Relaxed structures from a DFT study of interstitial H in amorphous In-Si oxide (In:Si = 5:1)

They can include metastable forms and reference structures, such as a clean host or a free molecule. Learned potentials proposed many of the starting structures, and made any amorphous part.

A periodic cell (HIn50O95Si10, charge -1), relaxed in HSE06:
156
Lattice="12.6906 0 0 0 12.6906 0 0 0 12.6906" pbc="T T T"
O 9.067 6.784 0.015
Si 6.383 10.279 0.039
O 7.428 11.51 0.009
O 6.076 2.279 0.113
In 3.323 11.994 0.235
In 7.79 3.709 0.426
In 10.725 8.229 0.493
O 9.987 3.593 0.6
O 9.126 9.431 0.637
O 11.846 6.501 0.73
O 12.081 10.045 0.699
O 3.394 1.322 0.819
Si 4.424 6.907 0.827
In 1.858 2.934 0.86
In 7.625 7.981 0.929
O 10.448 12.351 1.037
O 8.448 1.29 1.236
O 0.582 4.455 1.243
O 3.967 8.424 1.25
Si 2.633 9.309 1.273
In 1.23 6.411 1.363
O 5.943 6.712 1.396
O 6.458 9.68 1.545
In 12.475 12.472 1.457
O 3.361 5.949 1.614
O 0.637 1.576 1.922
In 11.279 4.604 1.862
O 2.745 10.803 1.89
O 1.45 8.475 2.023
Si 9.307 0.234 2.087
O 7.145 4.156 2.337
O 10.663 8.425 2.642
O 4.983 12.362 2.57
In 4.271 1.673 2.692
O 8.432 7.035 2.716
O 2.828 3.362 2.784
In 12.432 9.431 2.845
O 8.519 11.66 2.784
In 6.533 11.077 3.129
O 12.67 11.41 3.154
O 10.161 0.692 3.416
In 6.736 5.996 3.391
O 10.801 5.953 3.466
Si 9.866 7.283 3.478
In 3.237 5.302 3.631
H 7.466 0.922 3.679
O 12.116 3.613 3.682
O 1.351 6.201 3.728
In 1.234 2.348 3.811
In 7.333 2.644 3.813
O 4.898 9.935 3.845
In 3.432 11.496 3.82
O 2.814 0.884 4.127
O 9.194 3.509 4.245
O 5.273 2.289 4.333
O 5.122 5.088 4.288
O 3.663 7.697 4.509
In 10.791 2.251 4.585
O 6.351 7.865 4.665
Si 4.938 8.655 4.827
O 9.501 7.877 4.942
O 12.491 8.699 4.851
O 1.984 10.426 4.896
In 9.118 11.962 4.887
In 12.522 5.329 4.99
O 12.65 1.136 5.096
O 7.319 10.962 5.147
In 1.753 8.053 5.204
In 0.158 11.686 5.164
O 10.83 11.021 5.533
O 1.458 3.772 5.594
O 7.516 5.694 5.609
O 4.215 11.933 5.812
In 4.19 1.371 5.897
O 8.785 0.934 6.091
In 9.178 4.46 6.078
O 7.242 3.073 6.163
In 10.836 9.004 6.168
In 5.716 4.764 6.295
O 10.962 5.583 6.325
In 7.755 7.669 6.33
O 4.887 9.273 6.367
O 10.895 2.836 6.585
O 0.999 6.538 6.571
In 5.976 11.2 6.723
O 6.201 0.677 6.891
Si 7.516 1.619 6.868
In 0.557 2.185 6.857
O 4.052 5.929 6.87
In 2.746 10.766 6.899
O 4.473 3.186 7.033
O 0.833 11.58 7.114
O 2.496 1.385 7.245
O 2.411 8.737 7.194
In 2.215 4.982 7.315
O 9.258 8.542 7.494
In 4.282 7.744 7.893
O 6.416 7.503 7.959
In 10.243 1.618 8.122
O 0.405 3.955 8.133
O 11.818 9.414 8.081
O 9.093 4.682 8.168
O 10.008 12.241 8.239
O 12.315 1.112 8.407
O 8.117 1.894 8.383
In 11.152 5.009 8.359
In 0.867 7.955 8.412
In 11.958 11.572 8.424
O 3.857 11.578 8.477
Si 4.595 3.469 8.643
O 6.81 10.546 8.58
O 5.979 4.289 8.779
In 3.072 0.698 9.081
O 3.207 4.211 9.069
O 11.946 6.798 9.103
O 2.674 6.848 9.291
In 10.31 8.494 9.379
In 8.384 11.842 9.42
O 4.608 2.125 9.553
In 7.857 3.782 9.55
In 6.927 8.597 9.646
O 4.715 9.005 9.726
O 10.73 2.919 9.764
In 0.134 2.8 9.896
O 1.454 9.28 9.931
O 8.6 7.375 10.118
In 5.122 11.194 10.072
O 9.322 10.172 10.282
O 6.645 12.596 10.28
O 1.48 1.192 10.357
O 12.469 11.683 10.489
O 10.318 5.511 10.758
O 0.619 4.506 10.891
In 2.605 5.283 10.867
In 3.075 8.278 10.883
O 3.823 0.087 11.029
O 9.357 0.202 11.191
Si 0.461 0.272 11.238
Si 8.925 6.185 11.205
O 11.495 8.379 11.203
O 8.217 2.631 11.277
O 7.692 5.125 11.293
In 12.228 6.259 11.259
In 0.342 9.834 11.55
In 4.39 2.077 11.694
In 10.202 2.152 11.712
O 12.157 1.417 11.802
O 6.78 9.019 11.763
O 4.233 6.734 11.911
O 1.526 6.872 11.938
In 7.369 0.799 12.031
O 3.09 3.624 12.023
O 4.93 10.781 12.232
In 9.522 11.057 12.218
O 2.338 9.653 12.395
O 1.169 12.242 12.519

A periodic cell (HIn50O95Si10, charge -1), relaxed in r2SCAN:
156
Lattice="12.6906 0 0 0 12.6906 0 0 0 12.6906" pbc="T T T"
O 9.014 6.723 0.018
Si 6.482 10.431 0.027
O 11.668 10.579 0.335
In 10.642 8.204 0.487
O 9.063 9.453 0.526
O 3.426 1.212 0.739
O 9.968 3.428 0.711
In 1.867 2.865 0.796
O 11.817 6.476 0.795
In 7.791 3.391 0.878
Si 4.408 6.934 0.857
In 7.571 7.989 0.858
O 10.125 0.161 1.065
O 5.775 2.761 1.076
O 3.905 8.457 1.236
O 0.584 4.397 1.264
Si 2.579 9.352 1.264
In 1.223 6.368 1.429
In 12.257 12.518 1.363
O 5.915 6.783 1.464
O 6.521 9.765 1.518
H 5.227 12.098 1.631
O 3.359 5.977 1.659
O 2.792 10.86 1.829
O 0.607 1.548 1.898
In 11.261 4.565 1.903
O 1.335 8.548 1.965
O 8.187 1.591 2.284
Si 9.227 0.365 2.436
In 4.488 1.899 2.538
O 7.463 4.395 2.624
O 10.709 8.492 2.613
O 5.25 12.358 2.563
O 8.427 7.203 2.691
O 2.879 3.377 2.751
O 8.52 11.699 3.019
In 12.467 9.403 3.099
O 12.632 11.402 3.051
In 6.667 10.837 3.315
O 10.763 5.994 3.481
In 6.757 6.116 3.49
Si 9.858 7.353 3.457
O 10.299 0.538 3.674
O 12.123 3.616 3.711
In 3.317 5.29 3.667
O 1.38 6.166 3.744
In 3.411 11.547 3.721
In 1.285 2.353 3.769
O 4.851 9.914 3.79
O 2.951 0.942 3.988
In 7.393 2.783 3.966
O 5.569 1.923 4.284
O 5.196 4.969 4.346
O 9.284 3.493 4.379
O 3.701 7.624 4.424
O 6.375 7.952 4.65
In 10.851 2.229 4.684
Si 4.908 8.648 4.8
O 1.934 10.373 4.758
O 9.485 7.956 4.919
O 12.514 8.418 4.915
In 12.503 5.322 5.018
O 0.044 1.137 5.09
In 0.19 11.728 5.095
In 1.81 7.885 5.23
In 9.198 11.839 5.198
O 7.362 10.822 5.338
O 10.964 10.836 5.51
O 1.444 3.71 5.608
O 4.245 11.893 5.634
O 7.527 5.784 5.655
In 4.211 1.325 5.838
O 8.574 1.002 5.913
In 9.171 4.542 6.135
O 7.187 3.139 6.245
In 10.912 8.812 6.228
O 4.808 9.224 6.339
In 5.737 4.84 6.447
O 10.968 5.625 6.391
In 7.737 7.784 6.386
O 1 6.437 6.612
O 10.913 2.784 6.689
O 3.96 5.921 6.783
In 2.774 10.705 6.761
O 6.119 0.693 6.94
Si 7.426 1.642 6.891
In 0.555 2.129 6.908
O 4.372 3.165 6.947
In 5.905 11.192 6.856
O 0.874 11.544 7.055
O 2.477 1.241 7.186
O 2.384 8.685 7.165
In 2.218 4.858 7.327
O 9.354 8.381 7.554
O 6.335 7.263 7.93
In 4.217 7.674 7.882
O 9.944 12.147 7.889
O 11.89 9.334 8.082
In 10.195 1.555 8.21
O 0.379 3.908 8.183
O 9.047 4.678 8.211
O 4.143 11.453 8.184
O 7.093 10.081 8.289
In 11.933 11.495 8.314
O 12.26 1.032 8.442
O 8.079 1.86 8.404
In 11.113 4.952 8.431
In 0.876 7.856 8.41
Si 4.528 3.261 8.595
O 5.903 4.13 8.73
In 3.042 0.523 9.021
O 3.179 4.065 9.069
O 11.958 6.734 9.163
In 8.482 11.449 9.217
O 2.658 6.735 9.299
O 4.568 1.891 9.442
In 10.419 8.404 9.434
In 7.794 3.759 9.597
In 6.862 8.396 9.623
O 4.673 8.831 9.73
O 10.637 2.91 9.808
In 0.076 2.772 9.945
O 1.428 9.181 9.934
O 6.618 12.093 9.894
In 4.929 10.906 10.071
O 8.652 7.458 10.182
O 9.79 10.25 10.261
O 12.56 11.7 10.315
O 1.508 1.263 10.382
O 3.223 11.941 10.633
O 10.318 5.49 10.782
In 2.642 5.163 10.871
In 2.969 8.164 10.939
O 9.229 0.214 10.951
O 0.635 4.421 10.994
O 7.615 5.205 11.076
Si 0.458 0.275 11.15
Si 8.898 6.158 11.183
In 12.255 6.189 11.339
O 11.597 8.29 11.31
In 7.053 0.685 11.44
O 8.024 2.616 11.532
In 0.266 9.934 11.469
O 12.056 1.34 11.722
In 10.081 2.067 11.735
O 6.745 9.171 11.691
O 4.273 6.746 11.938
In 4.774 2.203 11.982
O 1.568 6.77 11.995
O 3.224 3.588 12.068
In 9.659 11.18 12.235
O 5.021 11.035 12.347
O 2.236 9.67 12.39
O 1.057 12.267 12.492
O 7.522 11.683 12.675
In 3.131 11.974 12.687

A periodic cell (HIn50O95Si10, charge -1), relaxed in HSE06:
156
Lattice="12.6906 0 0 0 12.6906 0 0 0 12.6906" pbc="T T T"
Si 6.475 10.435 0.032
O 7.511 11.683 0.007
In 3.139 11.992 0.003
O 11.675 10.61 0.31
In 10.612 8.152 0.457
O 9.076 9.437 0.539
O 9.978 3.406 0.725
O 3.441 1.219 0.76
In 1.887 2.863 0.816
O 11.816 6.453 0.758
In 7.804 3.35 0.918
Si 4.402 6.957 0.862
In 7.563 7.998 0.86
O 10.143 0.141 1.103
O 5.774 2.777 1.122
O 0.602 4.398 1.254
O 3.896 8.471 1.258
Si 2.571 9.362 1.259
In 1.218 6.369 1.39
In 12.274 12.508 1.357
O 5.905 6.797 1.473
O 6.524 9.766 1.521
O 3.346 5.996 1.65
H 5.234 12.104 1.646
O 2.783 10.866 1.828
O 0.63 1.533 1.898
In 11.284 4.546 1.879
O 1.325 8.546 1.947
O 8.19 1.577 2.298
Si 9.232 0.354 2.451
In 4.492 1.9 2.561
O 10.723 8.445 2.583
O 5.253 12.348 2.578
O 7.471 4.378 2.651
O 8.424 7.188 2.685
O 2.878 3.375 2.764
O 8.51 11.696 3.026
In 12.454 9.386 3.065
O 12.58 11.38 3.051
In 6.661 10.832 3.314
O 10.76 5.96 3.441
Si 9.866 7.321 3.438
In 6.753 6.109 3.482
In 3.307 5.298 3.636
O 10.272 0.537 3.708
O 12.138 3.591 3.69
O 1.379 6.163 3.744
In 3.422 11.544 3.728
In 1.301 2.324 3.77
O 4.859 9.908 3.806
O 2.978 0.943 3.99
In 7.399 2.766 3.98
O 5.571 1.934 4.296
O 5.173 5.001 4.335
O 9.284 3.448 4.409
O 3.684 7.64 4.451
In 10.88 2.221 4.675
O 6.365 7.931 4.67
Si 4.906 8.646 4.818
O 1.94 10.428 4.764
O 9.513 7.923 4.903
O 12.532 8.492 4.918
In 12.536 5.273 5.001
O 0.071 1.118 5.078
In 0.171 11.707 5.088
In 1.797 7.881 5.243
In 9.169 11.843 5.184
O 7.342 10.839 5.329
O 10.928 10.866 5.538
O 1.437 3.701 5.611
O 4.249 11.892 5.643
O 7.518 5.762 5.665
In 4.221 1.312 5.849
O 8.578 0.975 5.964
In 9.17 4.533 6.121
O 7.183 3.121 6.243
In 10.901 8.846 6.21
O 10.99 5.569 6.339
In 5.718 4.817 6.418
In 7.74 7.749 6.388
O 4.81 9.225 6.351
O 1.006 6.433 6.61
O 10.962 2.735 6.672
O 3.975 5.918 6.811
In 2.76 10.724 6.764
Si 7.424 1.635 6.909
In 0.559 2.109 6.905
O 4.361 3.163 6.934
In 5.899 11.187 6.861
O 6.12 0.688 6.957
O 0.85 11.532 7.045
O 2.481 1.232 7.193
O 2.379 8.697 7.163
In 2.223 4.857 7.313
O 9.359 8.369 7.522
O 6.34 7.316 7.939
In 4.22 7.68 7.887
O 9.961 12.168 7.979
O 11.874 9.345 8.077
In 10.204 1.565 8.2
O 0.381 3.9 8.175
O 9.107 4.636 8.187
O 4.127 11.46 8.188
O 7.097 10.131 8.312
In 11.941 11.51 8.326
O 12.272 1.042 8.446
O 8.084 1.873 8.412
In 11.156 4.972 8.374
In 0.879 7.872 8.409
Si 4.534 3.272 8.579
O 5.917 4.123 8.692
In 3.052 0.548 9.034
O 3.192 4.086 9.052
O 11.956 6.749 9.136
O 2.662 6.748 9.302
In 8.479 11.479 9.264
O 4.567 1.911 9.426
In 10.411 8.431 9.419
In 7.807 3.761 9.568
In 6.86 8.44 9.621
O 4.668 8.856 9.733
O 10.631 2.881 9.819
In 0.057 2.764 9.934
O 1.415 9.163 9.949
O 6.617 12.097 9.943
In 4.922 10.927 10.072
O 8.65 7.492 10.156
O 9.765 10.249 10.285
O 12.59 11.696 10.313
O 1.499 1.274 10.379
O 3.244 11.979 10.646
O 10.31 5.519 10.764
In 2.616 5.148 10.852
In 2.968 8.16 10.934
O 9.206 0.213 11.012
O 0.616 4.429 10.951
O 7.61 5.231 10.984
Si 0.462 0.279 11.15
Si 8.885 6.178 11.136
In 12.247 6.193 11.303
O 11.589 8.291 11.303
In 7.04 0.696 11.476
In 0.257 9.931 11.468
O 8.025 2.636 11.556
O 12.044 1.325 11.716
In 10.072 2.066 11.728
O 6.747 9.179 11.699
O 4.27 6.781 11.95
In 4.79 2.228 12.025
O 1.563 6.75 11.971
O 3.214 3.588 12.066
In 9.653 11.172 12.261
O 2.227 9.662 12.387
O 5.012 11.031 12.356
O 1.073 12.287 12.492
O 8.969 6.726 12.672
